Relaxed structures from a DFT study of CH3N(CH)CH2CN(CH)CH3 adsorbed on Co(0001)

They can include metastable forms and reference structures, such as a clean host or a free molecule. Learned potentials proposed many of the starting structures, and made any amorphous part.

A slab (C6Co64H10N2, net moment 101.1 μB), relaxed in rev-vdW-DF2 with the first 32 atoms held:
82
Lattice="9.913 0 0 -4.9565 8.5849 0 0 0 22.5" pbc="T T F"
Co 0 1.431 6
Co 2.478 1.431 6
Co 4.957 1.431 6
Co 7.435 1.431 6
Co -1.239 3.577 6
Co 1.239 3.577 6
Co 3.717 3.577 6
Co 6.196 3.577 6
Co -2.478 5.723 6
Co 0 5.723 6
Co 2.478 5.723 6
Co 4.957 5.723 6
Co -3.717 7.87 6
Co -1.239 7.87 6
Co 1.239 7.87 6
Co 3.717 7.87 6
Co 1.239 0.715 8.001
Co 3.717 0.715 8.001
Co 6.196 0.715 8.001
Co 8.674 0.715 8.001
Co 0 2.862 8.001
Co 2.478 2.862 8.001
Co 4.957 2.862 8.001
Co 7.435 2.862 8.001
Co -1.239 5.008 8.001
Co 1.239 5.008 8.001
Co 3.717 5.008 8.001
Co 6.196 5.008 8.001
Co -2.478 7.154 8.001
Co 0 7.154 8.001
Co 2.478 7.154 8.001
Co 4.957 7.154 8.001
Co 0.007 1.437 10.047
Co 2.488 1.434 10.018
Co 4.966 1.43 10.027
Co 7.445 1.451 10.036
Co 1.229 3.565 10.046
Co 3.722 3.58 10.03
Co 6.209 3.574 10.041
Co -2.475 5.718 10.028
Co 0.006 5.711 10.026
Co 2.48 5.718 10.038
Co 4.958 5.725 10.025
Co -3.723 7.866 10.045
Co -1.239 7.861 10.035
Co 1.247 7.87 10.026
Co 3.727 7.86 10.02
Co -1.234 3.562 10.083
Co 6.177 5.01 11.943
Co 1.322 0.741 11.994
Co 3.761 0.72 11.954
Co 6.205 0.703 11.963
Co 8.657 0.684 11.97
Co 2.502 2.881 11.961
Co 4.943 2.858 11.964
Co -1.233 5.034 12.013
Co 1.254 5.001 11.964
Co 3.724 5.019 11.978
Co -2.459 7.148 11.994
Co 0.005 7.147 11.959
Co 2.479 7.16 11.967
Co 7.377 2.851 12.072
Co 4.921 7.138 12.051
Co 0.027 2.854 12.19
C -3.966 7.907 13.438
C -0.391 1.374 13.511
C -0.889 3.936 13.511
N 0.723 0.584 14.001
N 7.939 3.08 14.04
H -3.227 7.371 14.074
H -0.339 4.43 14.344
H 6.623 4.639 14.546
C 8.602 1.895 14.606
H 7.853 1.14 14.908
H 2.551 0.663 15.028
C 7.049 3.737 15.007
C 1.536 1.071 15.126
H 1.592 2.167 15.077
H 6.229 3.055 15.274
H -0.748 2.208 15.514
H -2.3 4.022 15.917
H 1.097 0.757 16.087

A slab (C6Co64H10N2, net moment 100.6 μB), relaxed in rev-vdW-DF2 with the first 32 atoms held:
82
Lattice="9.913 0 0 -4.9565 8.5849 0 0 0 22.5" pbc="T T F"
Co 0 1.431 6
Co 2.478 1.431 6
Co 4.957 1.431 6
Co 7.435 1.431 6
Co -1.239 3.577 6
Co 1.239 3.577 6
Co 3.717 3.577 6
Co 6.196 3.577 6
Co -2.478 5.723 6
Co 0 5.723 6
Co 2.478 5.723 6
Co 4.957 5.723 6
Co -3.717 7.87 6
Co -1.239 7.87 6
Co 1.239 7.87 6
Co 3.717 7.87 6
Co 1.239 0.715 8.001
Co 3.717 0.715 8.001
Co 6.196 0.715 8.001
Co 8.674 0.715 8.001
Co 0 2.862 8.001
Co 2.478 2.862 8.001
Co 4.957 2.862 8.001
Co 7.435 2.862 8.001
Co -1.239 5.008 8.001
Co 1.239 5.008 8.001
Co 3.717 5.008 8.001
Co 6.196 5.008 8.001
Co -2.478 7.154 8.001
Co 0 7.154 8.001
Co 2.478 7.154 8.001
Co 4.957 7.154 8.001
Co 0.01 1.432 10.013
Co 2.481 1.423 9.997
Co 4.954 1.433 10.034
Co 7.441 1.422 10.022
Co 1.24 3.588 10.05
Co 6.188 3.576 10.038
Co -2.474 5.715 10.01
Co -0.009 5.716 10.047
Co 2.478 5.716 10.032
Co -3.716 7.863 10.036
Co -1.242 7.865 10.025
Co 1.24 7.867 10.022
Co 3.721 7.867 10.031
Co -1.229 3.58 10.052
Co 3.727 3.584 10.056
Co 4.959 5.715 10.06
Co 7.433 2.836 11.947
Co -0.017 7.194 11.947
Co 1.249 0.741 11.958
Co 3.699 0.702 11.957
Co 6.208 0.712 11.963
Co 8.695 0.738 11.964
Co 2.481 2.834 11.973
Co 4.992 2.806 12.042
Co 6.208 4.982 12.041
Co 1.231 5.091 12.006
Co -2.479 7.126 11.959
Co 2.491 7.197 11.96
Co 4.962 7.183 11.978
Co 0.021 2.872 12.056
Co -1.244 4.971 12.073
Co 3.685 5.083 12.126
C 3.109 3.765 13.477
C -0.163 4.109 13.494
C 5.022 4.773 13.52
N 4.476 3.462 13.885
N 0.978 4.878 14.014
H -0.835 3.773 14.315
H 5.236 5.396 14.409
H -0.271 6.51 14.471
C 2.128 4.118 14.576
C 0.573 5.967 14.921
C 4.816 2.802 15.143
H 1.757 3.218 15.106
H 1.412 6.662 15.064
H 4.297 1.834 15.188
H 5.901 2.627 15.159
H 2.624 4.772 15.317
H 0.254 5.554 15.899
H 4.531 3.426 16.009

A slab (C6Co64H10N2, net moment 101.4 μB), relaxed in rev-vdW-DF2 with the first 32 atoms held:
82
Lattice="9.913 0 0 -4.9565 8.5849 0 0 0 22.5" pbc="T T F"
Co 0 1.431 6
Co 2.478 1.431 6
Co 4.957 1.431 6
Co 7.435 1.431 6
Co -1.239 3.577 6
Co 1.239 3.577 6
Co 3.717 3.577 6
Co 6.196 3.577 6
Co -2.478 5.723 6
Co 0 5.723 6
Co 2.478 5.723 6
Co 4.957 5.723 6
Co -3.717 7.87 6
Co -1.239 7.87 6
Co 1.239 7.87 6
Co 3.717 7.87 6
Co 1.239 0.715 8.001
Co 3.717 0.715 8.001
Co 6.196 0.715 8.001
Co 8.674 0.715 8.001
Co 0 2.862 8.001
Co 2.478 2.862 8.001
Co 4.957 2.862 8.001
Co 7.435 2.862 8.001
Co -1.239 5.008 8.001
Co 1.239 5.008 8.001
Co 3.717 5.008 8.001
Co 6.196 5.008 8.001
Co -2.478 7.154 8.001
Co 0 7.154 8.001
Co 2.478 7.154 8.001
Co 4.957 7.154 8.001
Co 0.001 1.428 10.031
Co 2.482 1.424 10.023
Co 4.963 1.431 10.03
Co 7.435 1.435 10.025
Co 1.241 3.572 10.029
Co 3.726 3.57 10.028
Co 6.208 3.574 10.042
Co -2.46 5.709 10.046
Co -0.003 5.724 10.04
Co 2.48 5.723 10.023
Co 4.962 5.727 10.015
Co -3.712 7.865 10.029
Co 1.226 7.857 10.046
Co 3.717 7.877 10.023
Co -1.239 3.583 10.06
Co -1.228 7.851 10.059
Co 3.711 0.721 11.946
Co 6.205 0.703 11.949
Co 3.705 5.018 11.935
Co 1.25 0.707 11.966
Co 8.67 0.732 11.973
Co 0.006 2.821 11.959
Co 2.493 2.844 11.955
Co 4.941 2.866 12.002
Co 1.31 4.996 11.984
Co 6.139 5.052 12.004
Co -2.527 7.156 11.994
Co 2.513 7.175 11.953
Co 4.927 7.185 11.954
Co 7.459 2.83 12.062
Co 0.011 7.195 12.095
Co -1.22 4.944 12.165
C 0.097 5.613 13.325
C 6.328 3.524 13.417
C -2.354 5.625 13.507
H 0.988 5.044 13.799
H 5.6 2.937 14.03
N 6.542 4.78 14.035
N -0.319 6.724 14.121
C -1.716 6.556 14.548
H 1.595 7.315 14.732
H -2.201 7.545 14.653
H 4.707 4.733 15.048
C 5.686 5.221 15.145
H 5.537 6.308 15.083
C 0.578 7.264 15.145
H 0.255 8.281 15.406
H -1.718 6.058 15.542
H 0.565 6.628 16.05
H 6.142 4.955 16.112

A slab (C6Co64H10N2, net moment 100.7 μB), relaxed in rev-vdW-DF2 with the first 32 atoms held:
82
Lattice="9.913 0 0 -4.9565 8.5849 0 0 0 22.5" pbc="T T F"
Co 0 1.431 6
Co 2.478 1.431 6
Co 4.957 1.431 6
Co 7.435 1.431 6
Co -1.239 3.577 6
Co 1.239 3.577 6
Co 3.717 3.577 6
Co 6.196 3.577 6
Co -2.478 5.723 6
Co 0 5.723 6
Co 2.478 5.723 6
Co 4.957 5.723 6
Co -3.717 7.87 6
Co -1.239 7.87 6
Co 1.239 7.87 6
Co 3.717 7.87 6
Co 1.239 0.715 8.001
Co 3.717 0.715 8.001
Co 6.196 0.715 8.001
Co 8.674 0.715 8.001
Co 0 2.862 8.001
Co 2.478 2.862 8.001
Co 4.957 2.862 8.001
Co 7.435 2.862 8.001
Co -1.239 5.008 8.001
Co 1.239 5.008 8.001
Co 3.717 5.008 8.001
Co 6.196 5.008 8.001
Co -2.478 7.154 8.001
Co 0 7.154 8.001
Co 2.478 7.154 8.001
Co 4.957 7.154 8.001
Co -0.001 1.445 9.998
Co 7.421 1.427 10.036
Co -1.228 3.594 9.993
Co 1.252 3.575 10.034
Co 6.191 3.569 10.029
Co -2.473 5.72 10.033
Co 0.011 5.731 10.033
Co 2.483 5.719 10.035
Co 4.957 5.717 10.027
Co -3.711 7.872 10.021
Co -1.232 7.873 10.022
Co 1.239 7.881 10.043
Co 3.721 7.866 10.023
Co 2.49 1.433 10.059
Co 4.966 1.43 10.104
Co 3.727 3.56 10.056
Co 8.71 0.706 11.934
Co -0.032 2.869 11.937
Co 1.19 0.704 11.982
Co 2.446 2.925 12.036
Co 7.469 2.877 11.962
Co -1.232 5.017 11.959
Co 1.237 5.023 11.972
Co 3.723 5.018 11.979
Co 6.178 5.011 11.964
Co -2.483 7.135 11.952
Co 2.494 7.146 11.968
Co 4.957 7.143 11.958
Co 0.004 7.153 11.972
Co 3.69 0.642 12.101
Co 6.255 0.684 12.091
Co 4.965 2.874 12.198
C 2.281 0.81 13.497
C 6.422 2.74 13.501
C 4.087 1.859 13.572
N 2.703 2.158 13.89
N 6.309 1.379 14.081
H 6.518 3.499 14.309
H 2.177 0.138 14.37
H 8.349 1.112 14.505
C 4.977 1.359 14.693
H 4.714 0.343 15.041
C 7.379 1.016 15.016
C 2.272 2.761 15.148
H 1.185 2.913 15.1
H 2.765 3.736 15.263
H 2.29 8.559 15.339
H 4.968 2.051 15.566
H 7.366 1.686 15.898
H 2.517 2.108 16.005

A slab (C6Co64H10N2, net moment 101 μB), relaxed in rev-vdW-DF2 with the first 32 atoms held:
82
Lattice="9.913 0 0 -4.9565 8.5849 0 0 0 22.5" pbc="T T F"
Co 0 1.431 6
Co 2.478 1.431 6
Co 4.957 1.431 6
Co 7.435 1.431 6
Co -1.239 3.577 6
Co 1.239 3.577 6
Co 3.717 3.577 6
Co 6.196 3.577 6
Co -2.478 5.723 6
Co 0 5.723 6
Co 2.478 5.723 6
Co 4.957 5.723 6
Co -3.717 7.87 6
Co -1.239 7.87 6
Co 1.239 7.87 6
Co 3.717 7.87 6
Co 1.239 0.715 8.001
Co 3.717 0.715 8.001
Co 6.196 0.715 8.001
Co 8.674 0.715 8.001
Co 0 2.862 8.001
Co 2.478 2.862 8.001
Co 4.957 2.862 8.001
Co 7.435 2.862 8.001
Co -1.239 5.008 8.001
Co 1.239 5.008 8.001
Co 3.717 5.008 8.001
Co 6.196 5.008 8.001
Co -2.478 7.154 8.001
Co 0 7.154 8.001
Co 2.478 7.154 8.001
Co 4.957 7.154 8.001
Co 0.008 1.432 10.045
Co 2.481 1.443 10.045
Co 4.957 1.434 10.007
Co 7.436 1.43 10.025
Co -1.228 3.571 10.049
Co 1.242 3.577 10.035
Co 3.727 3.582 10.024
Co 6.198 3.577 10.044
Co -2.486 5.721 10.03
Co -0.009 5.727 10.03
Co 2.473 5.724 10.015
Co -3.716 7.874 10.048
Co -1.242 7.863 10.027
Co 1.236 7.873 10.028
Co 3.727 7.864 10.036
Co 4.966 5.718 10.05
Co 3.738 0.675 11.937
Co 1.202 5.044 11.947
Co 1.268 0.722 12.031
Co 6.2 0.724 11.965
Co 8.666 0.694 11.957
Co 4.968 2.81 12.012
Co 7.431 2.85 11.972
Co 0.009 2.868 12.035
Co -1.266 5.011 11.976
Co 3.65 5.068 11.994
Co -2.473 7.156 11.97
Co -0.003 7.154 11.972
Co 2.448 7.182 11.955
Co 4.956 7.167 12.007
Co 2.492 2.884 12.069
Co 6.216 4.962 12.055
C 5.02 5.39 13.449
C 1.339 2.299 13.46
C 3.858 3.187 13.517
H 0.201 2.431 13.718
N 4.015 4.556 13.985
H 5.144 6.279 14.104
H 3.802 1.198 14.349
C 3.422 2.213 14.614
N 1.962 2.184 14.683
H 3.127 6.153 15.022
H 2.197 4.628 15.055
C 3.204 5.061 15.108
H 3.829 2.465 15.611
H 1.544 0.388 15.729
C 1.343 1.475 15.791
H 0.256 1.631 15.757
H 3.676 4.797 16.068
H 1.733 1.855 16.747
